Relaxed structures from a DFT study of one Co atom on free-standing monolayer 1H-MoTe2 with O in place of one Te of the upper face

They can include metastable forms and reference structures, such as a clean host or a free molecule. Learned potentials proposed many of the starting structures, and made any amorphous part.

A slab (CoMo21OTe41, net moment 3 μB), relaxed in r2SCAN+rVV10:
64
Lattice="15.928 3.0653 0 -10.6187 12.2614 0 0 0 18" pbc="T T F"
Te -10.577 12.212 6.964
Te 1.906 3.082 7.235
Te -0.004 6.307 7.245
Te 12.336 3.031 7.323
Te -1.895 3.152 7.257
Te -6.962 12.175 7.265
Te 5.35 3.056 7.382
Te 8.861 3.071 7.442
Te 7.061 6.123 7.441
Te 10.568 6.119 7.397
Te -3.55 6.157 7.395
Te 3.542 6.166 7.382
Te -5.29 9.164 7.375
Te -1.783 9.241 7.401
Te 1.782 9.243 7.405
Te 5.311 9.194 7.397
Te 8.842 9.181 7.426
Te 7.066 12.247 7.388
Te -3.53 12.269 7.428
Te -0.01 12.265 7.393
Te 3.545 12.264 7.368
Co -0.014 2.059 8.431
Mo 1.813 0.714 9
Mo -0.042 4.348 9.029
Mo 14.165 3.828 9.087
Mo 3.584 4.095 9.14
Mo 5.289 13.474 9.069
Mo 5.253 1.016 9.18
Mo 7.067 4.066 9.226
Mo 10.676 4.093 9.208
Mo 8.842 7.135 9.226
Mo -5.308 7.16 9.202
Mo -1.741 7.176 9.169
Mo 1.739 7.164 9.166
Mo 5.28 7.171 9.212
Mo 12.321 7.153 9.164
Mo -7.043 10.217 9.154
Mo -3.568 10.211 9.204
Mo -0.002 10.243 9.2
Mo 3.571 10.24 9.191
Mo 7.057 10.211 9.198
Mo -1.75 13.283 9.22
Mo 1.767 13.294 9.176
O 5.324 15.228 9.987
Te 1.658 2.922 10.686
Te -1.721 2.97 10.783
Te 3.618 12.359 10.939
Te 7.005 12.361 10.912
Te 5.256 3.048 10.997
Te 12.462 3.032 11.036
Te 8.879 3.073 11.005
Te -3.516 6.116 10.969
Te 3.494 6.103 10.97
Te 7.052 6.127 11.012
Te 10.638 6.129 11.018
Te -0.006 6.161 11.008
Te -5.334 9.191 11.003
Te -1.777 9.205 10.986
Te 1.785 9.213 10.975
Te 5.302 9.213 11.014
Te 8.837 9.212 11.001
Te -7.148 12.219 10.994
Te -3.573 12.272 10.982
Te 0.027 12.268 11.007
